Computed properties of HfCu5Au4 (C2/m)

HfCu5Au4 was derived from TiAu9 (C2/m; itself a constructed crystal) by replacing 55.6% of the Au by Cu in an ordered pattern, then replacing Ti by Hf.

Method
The geometry is from r2SCAN (VASP, 500 eV cutoff) under symmetry constraints. Values from the machine-learned potential SevenNet-0 follow a separate relaxation.

Computing times, on virtual CPUs of a shared Intel Xeon server
Method | k-points | One run
r2SCAN (VASP) | 10×10×4 | not given
r2SCAN (GPAW) | 10×10×4 | 7.7 min on 8 CPUs
SevenNet-0 | n/a | under 1 s on 1 CPU
One run is the wall time to compute the 10-atom cell from scratch, at fixed geometry with those k-points, plus any analysis of its bands, orbitals and charges, which differs between methods.

The density of states is a broadened average over interpolated bands, and can be 20% or more from the value at the Fermi level itself.

Properties
Property | Method and value
Formation energy (eV/atom) | r2SCAN gives −0.155, SevenNet-0 gives −0.148
Volume per atom (Å³) | r2SCAN gives 14.83, SevenNet-0 gives 15.39
Bulk modulus (GPa) | SevenNet-0 gives 139
Density of states at E_F (states/eV per atom) | r2SCAN gives 0.31

It has no band gap in r2SCAN.

Stability
At 0 K, SevenNet-0 finds a vibration that is very soft or unstable.

Structure
The crystal is monoclinic (C2/m). Its primitive cell in extended XYZ format, in Å:
10
Lattice="4.2183 -1.9717 -0.0987 4.2183 1.9717 -0.0987 -0.4311 0 8.9236" pbc="T T T"
Hf 0 0 0
Cu 4.003 0 4.363
Cu 0.738 0 2.686
Cu 7.268 0 6.04
Cu 2.117 0 7.939
Cu 5.888 0 0.787
Au 1.421 0 5.301
Au 6.585 0 3.425
Au 3.331 0 1.678
Au 4.674 0 7.048